Relaxed structures from a DFT study of randomly placed Co atoms on Al sites in CoAl (Pm-3m); 11.8 per 100 lattice sites, or 24% of the Al sites, begun with parallel moments

They can include metastable forms, forms that only their symmetry keeps from distorting, and reference structures, such as a clean host or a free molecule. Many lattices were held, and may come from another functional. Learned potentials proposed many of the starting structures, and made any amorphous part.

A periodic cell (81 Al and 131 Co atoms, net moment 93.1 μB), relaxed in PBEsol with the lattice free:
212
Lattice="0.0069 -11.1998 5.6048 2.8176 -5.6077 -11.2217 14.0642 2.7927 2.8051" pbc="T T T"
Al 4.236 -7.014 -9.79
Co 2.819 -11.206 -8.384
Co 2.814 -8.413 -8.387
Co 5.635 -8.405 -8.394
Co 2.825 -5.606 -8.389
Co 5.618 -5.621 -8.4
Co 8.452 -5.627 -8.42
Co 11.243 -5.623 -8.416
Al 4.221 -12.618 -7.016
Al 4.223 -9.786 -6.982
Al 7.067 -9.809 -7.008
Co 9.858 -9.801 -6.979
Co 4.202 -7.023 -6.984
Al 7.022 -7.012 -6.988
Al 9.851 -7.035 -7.02
Al 12.671 -7.005 -6.995
Al 4.221 -4.168 -7.026
Al 7.038 -4.212 -7.011
Al 9.848 -4.214 -7.018
Al 12.654 -4.201 -6.998
Al 15.477 -4.24 -7.019
Co 2.8 -13.999 -5.63
Co 5.64 -14.019 -5.627
Co 2.804 -11.2 -5.619
Co 5.625 -11.206 -5.607
Co 8.464 -11.203 -5.61
Co 11.27 -11.19 -5.595
Co 2.796 -8.399 -5.602
Co 5.622 -8.39 -5.59
Co 8.439 -8.399 -5.592
Co 11.269 -8.424 -5.586
Co 14.08 -8.41 -5.592
Co 2.893 -5.564 -5.596
Co 5.588 -5.597 -5.626
Co 8.434 -5.612 -5.604
Co 11.247 -5.606 -5.601
Co 14.083 -5.611 -5.585
Co 2.852 -2.826 -5.581
Co 5.643 -2.794 -5.589
Co 8.405 -2.821 -5.606
Co 11.222 -2.786 -5.602
Co 14.091 -2.8 -5.584
Co 1.431 -4.268 -4.287
Al 4.232 -15.428 -4.238
Al 7.037 -15.424 -4.215
Al 4.208 -12.6 -4.207
Al 7.058 -12.613 -4.226
Co 9.863 -12.59 -4.221
Al 12.662 -12.606 -4.215
Co 4.199 -9.791 -4.225
Al 7.007 -9.786 -4.211
Al 9.864 -9.822 -4.211
Co 12.731 -9.804 -4.193
Co 15.443 -9.767 -4.162
Al 4.225 -7.012 -4.214
Al 9.827 -7.002 -4.206
Al 12.675 -7.011 -4.194
Co 15.48 -7.041 -4.244
Co 6.999 -6.928 -4.21
Co 6.979 -4.286 -4.226
Co 4.296 -4.185 -4.153
Al 9.817 -4.181 -4.212
Al 12.647 -4.203 -4.211
Al 15.496 -4.182 -4.168
Co 9.729 -1.395 -4.222
Al 12.638 -1.396 -4.226
Co 15.509 -1.423 -4.126
Co 2.79 -2.829 -2.858
Co 5.716 -2.779 -2.868
Co 2.81 -14.004 -2.821
Co 5.63 -14.005 -2.828
Co 8.459 -14.003 -2.832
Co 11.25 -14.008 -2.824
Co 14.102 -14.042 -2.821
Co 2.808 -11.223 -2.831
Co 5.604 -11.215 -2.826
Co 8.452 -11.211 -2.831
Co 11.264 -11.204 -2.828
Co 14.098 -11.212 -2.822
Co 2.801 -8.38 -2.83
Co 5.613 -8.398 -2.827
Co 8.434 -8.403 -2.824
Co 11.264 -8.429 -2.812
Co 14.084 -8.4 -2.806
Co 2.848 -5.556 -2.831
Co 5.606 -5.611 -2.79
Co 8.429 -5.601 -2.816
Co 11.246 -5.599 -2.805
Co 14.097 -5.594 -2.805
Co 8.396 -2.818 -2.833
Co 11.222 -2.785 -2.835
Co 14.045 -2.785 -2.823
Co 9.85 -9.824 -1.45
Co 15.477 -9.808 -1.471
Co 4.253 -4.089 -1.49
Co 4.245 -1.533 -1.455
Co 4.212 -12.621 -1.411
Al 7.011 -12.606 -1.418
Al 9.845 -12.596 -1.424
Al 12.68 -12.628 -1.409
Al 15.493 -12.615 -1.388
Al 1.404 -9.799 -1.408
Al 4.213 -9.827 -1.443
Al 7.038 -9.801 -1.427
Al 12.674 -9.823 -1.422
Al 1.412 -6.982 -1.429
Al 4.213 -6.989 -1.392
Al 7.035 -7.014 -1.423
Al 9.847 -7.033 -1.409
Al 12.661 -6.995 -1.398
Al 15.486 -6.997 -1.412
Al 1.415 -4.201 -1.421
Al 7.017 -4.21 -1.416
Al 9.847 -4.197 -1.401
Al 12.67 -4.193 -1.414
Co 15.5 -4.093 -1.434
Al 1.402 -1.42 -1.401
Al 7.027 -1.384 -1.386
Al 9.832 -1.419 -1.433
Al 12.655 -1.404 -1.401
Co 2.82 -11.208 -0.01
Co 5.626 -11.227 -0.017
Co 8.448 -11.189 -0.05
Co 11.231 -11.216 -0.02
Co 14.11 -11.218 -0.007
Co 2.815 -8.401 -0.004
Co 5.622 -8.413 -0.011
Co 8.445 -8.419 -0.015
Co 11.249 -8.424 -0.018
Co 14.084 -8.424 -0.02
Co 2.841 -5.568 -0.026
Co 5.621 -5.581 -0.02
Co 8.446 -5.602 -0.002
Co 11.255 -5.599 0
Co 14.085 -5.572 -0.022
Co 2.831 -2.81 -0.018
Co 5.641 -2.804 0.005
Co 8.432 -2.801 0.009
Co 11.26 -2.78 0.01
Co 14.07 -2.771 -0.017
Co 2.831 -0.044 -0.023
Co 5.627 -0.036 -0.009
Co 8.425 -0.021 0.016
Co 11.242 -0.026 0.005
Co 14.082 -0.038 -0.027
Al 1.402 -12.616 1.381
Al 4.249 -12.613 1.398
Co 7.135 -12.589 1.369
Al 1.403 -9.812 1.409
Al 4.222 -9.809 1.397
Al 7.028 -9.826 1.409
Al 9.843 -9.83 1.37
Al 12.666 -9.818 1.389
Al 15.506 -9.843 1.385
Al 1.423 -6.991 1.391
Al 4.233 -6.997 1.401
Al 7.034 -7.001 1.39
Al 9.846 -7.009 1.403
Al 12.669 -7.004 1.387
Al 1.41 -4.205 1.419
Al 4.227 -4.203 1.388
Al 7.044 -4.187 1.431
Al 9.856 -4.196 1.412
Al 12.667 -4.16 1.4
Al 4.242 -1.412 1.392
Co 7.026 -1.411 1.396
Al 9.837 -1.412 1.413
Co 12.672 -1.317 1.43
Co 12.679 1.253 1.408
Al 7.027 1.38 1.383
Al 9.871 1.382 1.419
Co 2.832 -11.236 2.808
Co 5.651 -11.237 2.802
Co 8.427 -11.196 2.814
Co 11.225 -11.221 2.777
Co 14.078 -11.233 2.787
Co 2.821 -8.407 2.802
Co 5.646 -8.413 2.814
Co 8.43 -8.413 2.811
Co 11.256 -8.417 2.795
Co 14.065 -8.417 2.794
Co 2.822 -5.598 2.813
Co 5.65 -5.594 2.819
Co 8.44 -5.599 2.817
Co 11.269 -5.6 2.806
Co 14.066 -5.598 2.802
Co 5.646 -2.805 2.816
Co 8.428 -2.8 2.815
Co 11.283 -2.762 2.815
Co 14.057 -2.766 2.813
Co 11.262 -0.033 2.837
Co 14.072 -0.036 2.836
Co 14.048 2.747 2.791
Al 1.411 -9.82 4.201
Al 4.251 -9.844 4.2
Co 7.032 -9.831 4.217
Al 9.827 -9.808 4.212
Al 12.653 -9.827 4.215
Al 4.227 -7.004 4.207
Al 7.047 -7 4.232
Al 9.867 -7.01 4.214
Al 12.667 -7.015 4.207
Al 9.837 -4.2 4.225
Al 12.672 -4.173 4.226
Co 12.668 -1.4 4.273
Co 5.654 -8.41 5.604
Co 8.428 -8.412 5.614
Co 11.278 -8.442 5.626
Co 14.054 -8.448 5.618
Co 11.281 -5.588 5.633
Co 14.051 -5.591 5.625
Al 12.672 -7.034 7.007

A periodic cell (81 Al and 131 Co atoms, net moment 88.9 μB), relaxed in PBEsol with the lattice free:
212
Lattice="-2.8004 5.6305 -11.2263 2.7984 -11.2683 -5.6164 -14.0055 -2.8197 -0.0015" pbc="T T T"
Al -12.617 -7.067 -15.452
Al -4.209 -7.028 -15.456
Al -6.977 -4.244 -15.477
Al -7.01 -7.05 -15.446
Al -9.808 -7.046 -15.435
Al -1.406 -4.217 -15.434
Co -4.212 -4.233 -15.34
Co -11.227 -5.629 -14.054
Co -11.191 -8.447 -14.028
Co -8.428 -8.439 -14.023
Co -0.009 -5.654 -14.022
Co -13.971 -5.619 -14.026
Co -8.415 -5.634 -14.036
Co -5.616 -5.647 -14.026
Co -2.784 -5.647 -14.023
Co -8.44 -2.866 -14.031
Co -13.964 -2.822 -14.029
Co -11.186 -2.817 -14.018
Co -5.634 -2.815 -14.021
Co -2.801 -2.81 -14.035
Co -4.209 -4.224 -12.735
Co -9.701 -1.413 -12.662
Co -7.12 -1.412 -12.663
Al -4.208 1.422 -12.651
Al -12.622 -9.88 -12.635
Al -9.814 -9.843 -12.632
Al -7.032 -7.051 -12.623
Al -12.587 -7.032 -12.64
Al -4.187 -7.027 -12.634
Co -1.424 -7.05 -12.627
Co -9.835 -6.934 -12.628
Co -9.871 -4.3 -12.634
Co -12.514 -4.205 -12.57
Al -7.021 -4.215 -12.633
Al -1.405 -4.229 -12.634
Al -15.414 -1.407 -12.637
Al -12.592 -1.433 -12.632
Al -4.234 -1.425 -12.637
Al -1.377 -1.407 -12.643
Al -7.011 1.403 -12.632
Co -5.592 -5.613 -11.253
Co -2.808 -5.611 -11.257
Co -11.118 -2.766 -11.29
Co -5.617 -2.82 -11.271
Co -2.81 -2.817 -11.259
Co -5.585 -8.461 -11.214
Co -2.805 -8.45 -11.22
Co -0.036 -8.458 -11.223
Co -11.2 -8.439 -11.242
Co -8.431 -8.431 -11.241
Co -13.969 -5.601 -11.235
Co -11.227 -5.649 -11.206
Co -8.419 -5.625 -11.231
Co -0.008 -5.638 -11.245
Co -14.006 -2.825 -11.249
Co -8.442 -2.836 -11.249
Co -13.983 -0.036 -11.216
Co -11.189 -0.041 -11.23
Co -8.418 -0.004 -11.226
Co -5.632 -0.022 -11.249
Co -2.807 -0.007 -11.238
Co -13.998 2.796 -11.228
Co -11.212 2.814 -11.229
Co -8.385 2.823 -11.238
Co -5.61 2.803 -11.222
Co -2.824 2.824 -11.239
Al -1.403 -7.036 -9.855
Al -4.198 -4.206 -9.858
Co -12.561 -4.118 -9.89
Al -7.019 -1.424 -9.853
Al -12.606 -9.859 -9.83
Al -9.812 -9.853 -9.801
Al -6.987 -9.864 -9.832
Al -12.613 -7.04 -9.82
Al -9.81 -7.044 -9.829
Al -7.001 -7.038 -9.834
Al -4.204 -7.044 -9.83
Al -9.839 -4.228 -9.838
Al -7.01 -4.218 -9.824
Al -1.393 -4.207 -9.83
Co -12.566 -1.539 -9.84
Al -15.393 -1.414 -9.826
Al -9.816 -1.407 -9.786
Al -4.204 -1.412 -9.831
Al -1.378 -1.408 -9.812
Al -15.396 1.391 -9.822
Al -12.592 1.36 -9.821
Al -9.814 1.41 -9.814
Al -7.013 1.394 -9.807
Al -4.204 1.384 -9.823
Al -4.201 4.214 -9.828
Co -4.111 -9.877 -9.745
Co -11.197 -11.261 -8.406
Co -8.404 -11.265 -8.433
Co -5.603 -11.277 -8.444
Co -11.202 -8.46 -8.411
Co -8.406 -8.451 -8.424
Co -5.579 -8.459 -8.434
Co -0.026 -8.45 -8.429
Co -2.793 -8.412 -8.422
Co -13.958 -5.586 -8.436
Co -11.25 -5.594 -8.417
Co -8.411 -5.63 -8.426
Co -5.595 -5.623 -8.429
Co -2.797 -5.614 -8.424
Co 0 -5.629 -8.42
Co -13.972 -2.843 -8.413
Co -11.213 -2.846 -8.367
Co -8.429 -2.82 -8.396
Co -5.606 -2.815 -8.422
Co -2.778 -2.794 -8.41
Co -13.979 -0.04 -8.424
Co -11.207 -0.045 -8.397
Co -8.425 -0.02 -8.389
Co -5.611 -0.018 -8.415
Co -2.785 -0.019 -8.404
Co -8.407 2.814 -8.411
Co -5.601 2.81 -8.415
Co -2.817 2.81 -8.408
Co -4.166 -9.884 -7.13
Al -9.799 -12.68 -7.03
Al -12.59 -9.863 -7.009
Co -9.785 -9.858 -7.018
Al -7.004 -9.861 -7.03
Al -1.43 -9.871 -7.029
Al 1.393 -9.88 -7.022
Al -9.809 -7.063 -7.019
Al -12.605 -7.026 -7.018
Al -6.989 -7.049 -7.034
Al -4.197 -7.048 -7.005
Al -1.394 -7.028 -7.01
Al -9.826 -4.23 -6.99
Al -6.998 -4.233 -7.011
Al -4.198 -4.218 -7.021
Al -1.392 -4.196 -7.014
Al -12.574 -1.44 -7.008
Al -7.033 -1.418 -7.018
Al -4.183 -1.416 -7.009
Co -1.297 -1.4 -6.98
Al -9.814 1.388 -7.009
Al -7.003 1.406 -6.993
Al -4.21 1.412 -6.99
Al -1.398 1.387 -7.014
Co -12.668 -4.234 -6.943
Co -9.811 -1.43 -6.891
Co -11.188 -11.268 -5.631
Co -8.417 -11.269 -5.635
Co -5.592 -11.26 -5.65
Co -2.777 -11.258 -5.635
Co -0.022 -11.248 -5.596
Co -8.418 -8.45 -5.629
Co -5.583 -8.479 -5.646
Co -2.797 -8.479 -5.616
Co -0.022 -8.47 -5.601
Co -11.179 -8.444 -5.616
Co -8.393 -5.651 -5.637
Co -11.2 -5.637 -5.591
Co -5.613 -5.627 -5.607
Co -2.787 -5.616 -5.603
Co -0.01 -5.622 -5.601
Co -11.203 -2.874 -5.553
Co -8.41 -2.851 -5.598
Co -14.005 -2.801 -5.585
Co -5.63 -2.835 -5.602
Co -2.774 -2.807 -5.617
Co -0.011 -2.844 -5.58
Co -13.999 -0.006 -5.61
Co -11.212 0.007 -5.602
Co -8.385 0.016 -5.585
Co -5.615 -0.014 -5.602
Co -2.8 0 -5.606
Co -12.609 -4.248 -4.269
Co -9.806 -1.437 -4.297
Al -7.007 -9.872 -4.217
Al -9.802 -9.831 -4.225
Al -4.218 -7.051 -4.197
Al -12.594 -7.047 -4.192
Co -9.778 -6.971 -4.203
Al -7.017 -7.035 -4.212
Al -1.411 -7.05 -4.213
Al 1.409 -7.04 -4.216
Co -9.732 -4.306 -4.207
Co -7.092 -4.241 -4.198
Al -4.206 -4.221 -4.229
Co -1.404 -4.211 -4.19
Al -12.587 -1.422 -4.191
Al -7.031 -1.426 -4.209
Al -4.202 -1.408 -4.213
Al -1.388 -1.417 -4.21
Co -4.296 1.4 -4.188
Al -1.426 1.433 -4.204
Co -11.176 -2.862 -2.866
Co -8.382 -5.662 -2.775
Co -11.202 -5.618 -2.829
Co -5.62 -5.603 -2.838
Co -2.819 -5.638 -2.811
Co -0.016 -5.629 -2.818
Co -14.019 -2.845 -2.81
Co -8.433 -2.821 -2.83
Co -5.604 -2.819 -2.813
Co -2.806 -2.828 -2.828
Co -0.019 -2.795 -2.81
Co -5.576 -0.054 -2.797
Co -2.826 0.026 -2.839
Al -12.626 -4.229 -1.42
Al -9.805 -4.237 -1.416
Al -7.006 -4.227 -1.413
Al -9.814 -1.414 -1.436
Al -6.982 -1.404 -1.397
Co -4.103 -1.413 -1.418
Co -1.525 -1.39 -1.423
Co -0.019 -0.021 -0.014

A periodic cell (81 Al and 131 Co atoms, net moment 93 μB), relaxed in PBEsol with the lattice free:
212
Lattice="0.0002 -5.6373 11.232 -8.4029 8.4559 5.6158 -11.1956 -8.4495 -2.8049" pbc="T T T"
Al -9.808 -7.026 -1.428
Co -12.605 -6.95 -1.418
Co -11.208 -8.424 -0.012
Co -14.01 -5.651 -0.023
Co -11.194 -5.672 0.031
Co -8.41 -5.637 0
Co -8.423 -2.837 0
Co -5.598 -2.835 0.001
Al -12.605 -7.058 1.41
Al -9.789 -7.055 1.425
Al -15.414 -4.218 1.429
Al -12.586 -4.219 1.367
Co -9.814 -4.241 1.355
Al -7.013 -4.232 1.416
Al -4.173 -4.23 1.406
Al -12.603 -1.408 1.417
Al -9.806 -1.416 1.405
Al -7.001 -1.406 1.405
Al -4.194 -1.409 1.408
Al -1.395 -1.394 1.407
Co -11.199 -8.44 2.827
Co -8.417 -8.441 2.822
Co -13.976 -5.636 2.812
Co -11.184 -5.608 2.787
Co -8.426 -5.63 2.797
Co -5.614 -5.625 2.821
Co -11.166 -2.855 2.81
Co -16.811 -2.847 2.811
Co -14.006 -2.846 2.824
Co -8.426 -2.84 2.798
Co -5.615 -2.84 2.822
Co -2.774 -2.838 2.788
Co -16.807 0.016 2.8
Co -13.984 0.018 2.824
Co -11.204 0.013 2.811
Co -8.378 0.012 2.784
Co -5.587 0.01 2.783
Co -2.81 0.056 2.757
Co -8.392 2.814 2.801
Co -5.61 2.834 2.814
Al -9.801 -9.86 4.212
Al -12.61 -9.837 4.218
Co -12.538 -6.995 4.206
Co -9.873 -6.976 4.205
Al -7.021 -7.025 4.212
Co -15.406 -4.334 4.214
Co -9.755 -4.273 4.185
Al -12.593 -4.239 4.218
Co -7.099 -4.24 4.207
Al -4.216 -4.227 4.212
Al -18.199 -1.392 4.218
Al -15.405 -1.442 4.206
Al -12.593 -1.4 4.207
Al -9.794 -1.416 4.224
Al -6.997 -1.425 4.207
Al -4.184 -1.406 4.204
Al -1.409 -1.399 4.203
Al -15.379 1.414 4.209
Co -12.566 1.436 4.207
Al -9.814 1.415 4.208
Al -7.002 1.406 4.176
Al -4.205 1.409 4.211
Al -12.579 4.212 4.2
Co -7.089 4.214 4.229
Co -9.719 4.209 4.265
Co -11.195 -11.269 5.611
Co -13.992 -8.402 5.588
Co -11.193 -8.425 5.595
Co -8.421 -8.432 5.602
Co -13.973 -5.636 5.622
Co -11.181 -5.614 5.624
Co -8.419 -5.641 5.616
Co -5.612 -5.625 5.602
Co -16.806 -2.852 5.612
Co -14.01 -2.839 5.601
Co -11.167 -2.831 5.606
Co -8.417 -2.826 5.607
Co -5.618 -2.834 5.598
Co -2.801 -2.818 5.613
Co -16.796 0.002 5.61
Co -13.987 0.004 5.598
Co -11.195 -0.005 5.616
Co -8.404 -0.006 5.619
Co -5.584 0.013 5.62
Co -2.802 0.045 5.649
Co -13.989 2.814 5.607
Co -11.184 2.822 5.607
Co -8.393 2.791 5.621
Co -5.622 2.822 5.596
Co -11.174 5.619 5.617
Co -8.402 5.648 5.619
Co -9.767 4.206 6.942
Al -9.793 -9.866 7.028
Al -12.6 -9.843 7.029
Al -4.194 -7.063 7.026
Al -15.393 -7.039 7.018
Al -12.587 -7.043 7.019
Al -9.801 -7.044 7.025
Al -6.998 -7.05 7.036
Al -15.417 -4.224 7.004
Al -9.792 -4.199 7.023
Al -6.993 -4.233 7.008
Al -4.2 -4.225 7.042
Al -1.392 -4.219 7.027
Al -18.207 -1.429 7.009
Al -15.401 -1.407 7.018
Al -12.574 -1.417 7.015
Co -9.789 -1.412 7.031
Al -7.016 -1.414 7.035
Al -4.206 -1.386 7.015
Al -15.393 1.403 7.018
Al -12.602 1.412 7.002
Al -9.801 1.394 7.043
Al -6.969 1.398 7.015
Co -4.186 1.522 7.024
Al -7.008 4.225 7.014
Al -12.595 -4.212 7.059
Co -11.199 -14.049 8.419
Co -11.173 -11.271 8.398
Co -8.432 -11.265 8.425
Co -13.973 -8.465 8.449
Co -8.42 -8.477 8.448
Co -5.582 -8.474 8.421
Co -16.81 -5.62 8.439
Co -13.986 -5.615 8.446
Co -11.204 -5.619 8.448
Co -8.394 -5.632 8.44
Co -5.582 -5.625 8.449
Co -16.82 -2.835 8.429
Co -14 -2.818 8.433
Co -11.19 -2.811 8.435
Co -8.388 -2.814 8.437
Co -5.595 -2.82 8.444
Co -2.822 -2.823 8.444
Co -13.995 0.002 8.427
Co -11.185 -0.004 8.427
Co -8.405 -0.005 8.423
Co -5.599 0.019 8.42
Co -11.172 2.823 8.417
Co -8.407 2.829 8.418
Co -5.629 2.83 8.445
Co -8.408 5.609 8.414
Co -11.199 -8.475 8.457
Co -2.822 -5.612 8.456
Co -12.523 -9.949 9.839
Al -7.024 -9.872 9.829
Al -9.796 -7.056 9.835
Al -6.999 -7.062 9.825
Al -15.398 -7.049 9.838
Al -12.602 -7.033 9.832
Al -4.192 -7.037 9.838
Co -18.21 -4.223 9.839
Al -15.397 -4.222 9.83
Co -12.589 -4.197 9.848
Al -9.81 -4.225 9.839
Al -1.411 -4.221 9.842
Al -15.405 -1.397 9.826
Al -12.599 -1.425 9.85
Al -9.773 -1.392 9.812
Co -7.017 -1.387 9.817
Al -4.215 -1.393 9.811
Al -12.572 1.417 9.821
Co -9.774 1.41 9.821
Al -7.026 1.41 9.836
Al -9.785 4.212 9.811
Co -9.875 -9.892 9.9
Al -6.97 -4.21 9.856
Co -4.218 -4.201 9.941
Co -7.025 4.21 9.877
Co -13.976 -8.468 11.221
Co -11.206 -8.452 11.224
Co -5.598 -5.66 11.239
Co -16.81 -5.62 11.232
Co -13.99 -5.614 11.233
Co -11.21 -5.621 11.231
Co -8.373 -5.626 11.244
Co -16.812 -2.821 11.219
Co -13.988 -2.817 11.237
Co -11.199 -2.816 11.238
Co -8.375 -2.809 11.239
Co -5.618 -2.753 11.215
Co -2.804 -2.802 11.241
Co -13.99 0.002 11.237
Co -11.194 0.002 11.225
Co -8.4 -0.001 11.224
Co -5.614 0 11.233
Co -11.194 2.82 11.225
Co -8.408 2.823 11.239
Co -8.4 5.63 11.237
Co -2.807 -5.602 11.259
Al -15.388 -7.046 12.64
Co -18.212 -4.214 12.565
Al -15.43 -4.218 12.644
Al -12.592 -4.203 12.643
Al -9.766 -4.232 12.63
Co -6.908 -4.2 12.61
Co -4.275 -4.192 12.565
Al -15.385 -1.402 12.632
Co -12.576 -1.43 12.635
Al -4.18 -1.411 12.647
Al -9.815 1.414 12.627
Al -7.005 1.428 12.647
Al -9.819 -1.403 12.655
Al -7.011 -1.405 12.653
Co -13.981 -2.813 14.041
Co -8.404 2.831 14.042
Co -11.182 -2.8 14.056
Co -11.193 -0.023 14.061
Co -8.41 -0.006 14.061
Co -5.622 -0.015 14.064
Al -9.808 1.4 15.447
Al -7.001 1.421 15.45
